Computed properties of TiNb4Ge3 (I4/mcm)

The starting structure is a guess, made by putting other elements into another crystal's structure, and relaxing or resizing it with learned potentials.

The geometry is from r2SCAN (our DFT code, 500 eV cutoff) under symmetry constraints. Single-point runs followed with the hybrid HSE06 (our DFT code). Values from PBEsol (our DFT code) follow a separate relaxation.

Computing times, on virtual CPUs of a shared AMD EPYC server
Method | k-points | One run
r2SCAN (our DFT code) | 7×7×7 | 74 s on 2 CPUs
r2SCAN (VASP) | 7×7×7 | not given
PBEsol (our DFT code) | 7×7×7 | 98 s on 1 CPU
MS1 (VASP) | 7×7×7 | not given
r2SCAN+SOC (our DFT code) | 7×7×7 | 2 min on 4 CPUs
HSE06 (our DFT code) | 7×7×7 | 66 s on 16 CPUs
One run is the wall time to compute the 16-atom cell from scratch, at fixed geometry with those k-points, plus any analysis of its bands, orbitals and charges, which differs between methods.

HSE06 tends to make a metal's bands too wide and its moments too large, so a GGA is often nearer to measurement. The density of states is a broadened average over interpolated bands, and can be 20% or more from the value at the Fermi level itself.

The crystal is tetragonal (I4/mcm). Its primitive cell in POSCAR format:
TiNb4Ge3
1.0
-5.0955 5.0955 2.527
5.0955 -5.0955 2.527
5.0955 5.0955 -2.527
Ti Ge Nb
2 6 8
Direct
0.25 0.75 0.5
0.75 0.25 0.5
0.75 0.75 0
0.25 0.25 0
0.1606 0.6606 0.8211
0.8394 0.3394 0.1789
0.6606 0.8394 0.5
0.3394 0.1606 0.5
0.7209 0.5784 0.2993
0.2791 0.4216 0.7007
0.5784 0.2791 0.8575
0.4216 0.7209 0.1425
0.7791 0.0784 0.8575
0.2209 0.9216 0.1425
0.9216 0.7791 0.7007
0.0784 0.2209 0.2993

Property | Method and value
Formation energy (eV/atom) | r2SCAN gives −0.586, PBEsol gives −0.599
Volume per atom (Å³) | r2SCAN gives 16.40, PBEsol gives 16.05
Bulk modulus (GPa) | PBEsol gives 187
Density of states within 0.4 eV of E_F (states/eV per atom) | r2SCAN gives 0.60, HSE06 gives 0.48, PBEsol gives 0.64
Shear modulus (GPa) | PBEsol gives 95
Debye temperature from elasticity (K) | PBEsol gives 448

It has no band gap in r2SCAN, and the states at the Fermi level are mainly Nb d and Ti d. It has none in HSE06 either.

At 0 K, PBEsol finds no imaginary vibration at the zone centre.